Relaxed structures: P-4m2 Si3Ge(112) [diamond structure (110)] on Cmcm Sr2Ta2O7(010)

1 cell of Si3Ge(112) on 2 of Sr2Ta2O7(010), with [1-10] along [001]; the film is strained by +4.0% and +2.0% in the plane and −1.6% along its normal. The learned potential PET-MAD placed the film on the substrate, for up to three pairs of terminations. DFT then relaxed up to 6 Å on each side of the interface, with the rest of the substrate held and the rest of the film rigid, and the same atoms of each slab alone.

The strained slab of P-4m2 Si3Ge(112) [diamond structure (110)] alone (Ge12H4Si36), relaxed in r2SCAN+rVV10:
52
Lattice="0 5.6893 0 -7.9098 0 0 0 0 35.84" pbc="T T F"
Ge -2.007 5.402 6.759
Si -5.918 5.24 6.999
Si -0.043 4.235 7.543
Si -3.922 4.175 7.567
Si -5.912 1.005 8.848
Si -2.007 0.931 8.883
Si -3.934 2.312 8.913
Ge -0.029 2.313 8.88
Si -3.937 3.862 10.771
Si -0.023 3.861 10.799
Si -1.977 5.249 10.799
Ge -5.938 5.267 10.791
Si -5.963 1.022 12.723
Si -1.951 0.996 12.695
Ge -3.949 2.401 12.716
Si -0.008 2.417 12.702
Si -7.893 3.84 14.602
Si -3.995 3.867 14.631
Ge -1.981 5.245 14.623
Si -5.949 5.261 14.61
Si -5.925 0.996 16.51
Si -2.027 1.022 16.538
Si -3.981 2.417 16.517
Ge -0.013 2.401 16.531
Si -3.957 3.84 18.417
Si -0.059 3.867 18.446
Ge -5.954 5.245 18.438
Si -2.013 5.261 18.425
Si -1.988 0.996 20.325
Ge -3.986 2.401 20.346
Si -0.045 2.417 20.332
Si -6 1.022 20.353
Si -0.02 3.84 22.232
Si -5.986 5.261 22.24
Si -4.032 3.867 22.261
Ge -2.018 5.245 22.253
Si -5.947 1.007 24.129
Si -4.001 2.419 24.143
Si -2.048 1.019 24.169
Ge -0.036 2.403 24.159
Si -3.971 3.859 26.032
Si -2.021 5.249 26.04
Si -0.063 3.879 26.067
Ge -5.964 5.253 26.063
Si -1.992 1.02 27.891
Si -5.992 1.074 27.923
Ge -3.975 2.38 27.907
Si -0.053 2.389 27.892
H -1.981 0.226 29.159
H -5.993 0.274 29.184
H -3.95 3.214 29.201
H -0.08 3.167 29.169
